Relaxed surfaces of Cs2CaH4 (I4/mmm)

Miller indices refer to the conventional cell with roughly a = 4.6 Å, c = 15.4 Å. A slab's termination, or an adsorbate's site, needn't be the most stable one. Unless it was free, the lattice is the bulk crystal's, which may come from another functional.

A (001) slab (2 Ca, 4 Cs and 8 H atoms), relaxed in r2SCAN+rVV10:
14
Lattice="4.5524 0 0 0 4.5524 0 0 0 28.6401" pbc="T T F"
H 0 0 8.196
Cs 2.276 2.276 8.182
Ca 0 0 10.478
H 2.276 0 10.479
H 0 2.276 10.479
H 0 0 12.774
Cs 2.276 2.276 12.768
Cs 0 0 15.872
H 2.276 2.276 15.867
H 2.276 0 18.161
H 0 2.276 18.161
Ca 2.276 2.276 18.162
H 2.276 2.276 20.444
Cs 0 0 20.458
